Relaxed point defects in CaPdO3 (Pnma)

Each is one defect in a periodic cell, named by the atoms that it adds and removes. Nearby atoms may have rearranged, and its site needn't be the most stable one. Unless it was free, the lattice is the bulk crystal's, which may come from another functional.

O in place of one Ca atom (Ca15O49Pd16, charge -2), loosely relaxed in r2SCAN:
80
Lattice="0 0 10.6663 -5.6057 -7.6466 5.3331 5.6057 -7.6466 5.3331" pbc="T T T"
Pd -2.803 -3.824 2.669
Ca -0.379 -1.874 2.779
O 1.064 -3.457 3.647
O -1.669 -3.331 4.28
O -0.269 -5.735 4.747
Pd -0.02 -7.637 5.327
Pd -0.021 -3.832 5.329
Pd -5.593 -7.641 5.367
Ca -2.47 -5.734 5.478
Ca 3.269 -5.735 5.497
O 0.166 -1.928 5.93
O -3.807 -7.454 6.225
O 1.714 -7.229 6.317
O 1.715 -4.242 6.317
O 4.551 -7.251 7.028
O -1.154 -7.203 6.966
O -1.155 -4.266 6.967
O -2.585 -9.598 7.409
O 3.011 -9.563 7.429
Ca 0.4 -5.735 7.83
Pd -2.881 -7.7 7.963
Pd 2.825 -7.639 7.978
Ca -0.407 -9.558 8.129
Ca -0.407 -1.912 8.129
O -3.411 -5.733 8.424
O 2.588 -5.735 8.533
O 1.098 -11.054 9.007
O 1.079 -8.038 8.993
O 1.081 -3.432 8.994
O -4.404 -8.266 9.138
O -1.696 -11.072 9.642
O -1.771 -8.008 9.673
O 3.888 -7.998 9.663
O -1.771 -3.461 9.673
O -0.271 -5.733 10.016
O -0.13 -13.38 10.123
Ca 2.403 -9.52 10.537
Ca -3.19 -9.624 10.582
Pd -5.595 -7.654 10.647
Pd -0.031 -7.626 10.642
Pd -0.031 -3.841 10.642
Pd 0.011 -11.473 10.7
Ca -2.476 -5.735 10.738
Ca 3.25 -5.736 10.717
O 0.171 -9.529 11.236
O 0.172 -1.939 11.236
O 1.795 -11.668 11.56
O -3.931 -7.202 11.718
O 1.69 -7.187 11.656
O 1.69 -4.284 11.656
O -1.14 -7.172 12.28
O 4.486 -7.184 12.295
O -1.14 -4.299 12.281
O -1.051 -11.869 12.363
O 3.02 -9.518 12.742
O -2.595 -9.553 12.762
Ca 0.389 -5.735 13.234
Pd -2.782 -11.477 13.31
Pd 2.722 -11.415 13.297
Pd -2.802 -7.645 13.338
Pd 2.793 -7.615 13.328
Pd 2.791 -3.855 13.328
Ca -0.379 -9.595 13.443
O 0.855 -13.379 13.575
O -3.004 -5.734 13.934
O 2.601 -5.735 13.966
O -4.508 -8.062 14.339
O 1.065 -8.013 14.312
O 1.199 -10.849 14.472
O -1.668 -8.14 14.946
O -1.716 -11.12 14.996
O 3.91 -8.044 14.976
O 0.042 -13.381 15.364
Ca -3.202 -9.597 15.869
Ca 2.416 -9.492 15.916
Pd 0.01 -11.461 15.982
O 0.166 -9.541 16.596
O 1.675 -11.914 17.05
O -1.121 -11.932 17.63
Ca 0.383 -13.381 18.576

O in place of one Ca atom (Ca15O49Pd16, charge -1, atomic moments summing to 0.9 μB), loosely relaxed in r2SCAN:
80
Lattice="0 0 10.6663 -5.6057 -7.6466 5.3331 5.6057 -7.6466 5.3331" pbc="T T T"
Pd -2.802 -3.827 2.67
Ca -0.386 -1.888 2.766
O 1.062 -3.476 3.643
O -1.67 -3.336 4.283
O -0.278 -5.735 4.762
Pd -0.025 -7.64 5.332
Pd -0.022 -3.831 5.332
Pd -5.596 -7.641 5.368
Ca -2.493 -5.734 5.476
Ca 3.269 -5.735 5.503
O 0.179 -1.922 5.931
O -3.815 -7.461 6.23
O 1.713 -7.234 6.316
O 1.714 -4.236 6.317
O -1.165 -7.212 6.974
O 4.551 -7.248 7.028
O -1.163 -4.257 6.975
O -2.575 -9.593 7.401
O 3.004 -9.563 7.439
Ca 0.397 -5.735 7.836
Pd -2.888 -7.716 7.971
Pd 2.825 -7.637 7.979
Ca -0.392 -9.559 8.137
Ca -0.391 -1.911 8.137
O -3.394 -5.735 8.413
O 2.586 -5.735 8.526
O 1.098 -11.066 9.006
O 1.08 -8.031 8.993
O 1.082 -3.439 8.993
O -4.405 -8.29 9.135
O -1.69 -11.071 9.632
O -1.774 -8.004 9.678
O 3.894 -8.006 9.66
O -1.772 -3.465 9.68
O -0.259 -5.735 10.021
O -0.127 -13.382 10.127
Ca 2.397 -9.521 10.523
Ca -3.171 -9.63 10.595
Pd -5.589 -7.658 10.645
Pd -0.03 -7.628 10.643
Pd -0.027 -3.843 10.643
Pd 0.011 -11.476 10.7
Ca -2.46 -5.734 10.749
Ca 3.234 -5.735 10.706
O 0.168 -9.532 11.227
O 0.168 -1.938 11.229
O 1.792 -11.654 11.564
O -3.928 -7.2 11.713
O 1.688 -7.192 11.658
O 1.689 -4.278 11.659
O -1.134 -7.184 12.286
O 4.492 -7.192 12.287
O -1.133 -4.286 12.285
O -1.054 -11.867 12.359
O 3.031 -9.523 12.735
O -2.602 -9.553 12.771
Ca 0.379 -5.735 13.235
Pd -2.778 -11.479 13.313
Pd 2.72 -11.4 13.306
Pd -2.804 -7.643 13.336
Pd 2.792 -7.619 13.324
Pd 2.793 -3.851 13.324
Ca -0.385 -9.582 13.43
O 0.86 -13.381 13.588
O -2.997 -5.735 13.928
O 2.61 -5.735 13.952
O -4.509 -8.05 14.34
O 1.06 -7.994 14.309
O 1.201 -10.826 14.469
O -1.671 -8.134 14.948
O -1.712 -11.11 14.994
O 3.915 -8.044 14.966
O -0.041 -13.382 15.371
Ca -3.209 -9.595 15.856
Ca 2.434 -9.487 15.929
Pd 0.018 -11.459 15.978
O 0.178 -9.548 16.597
O 1.677 -11.915 17.047
O -1.113 -11.923 17.62
Ca 0.386 -13.381 18.58
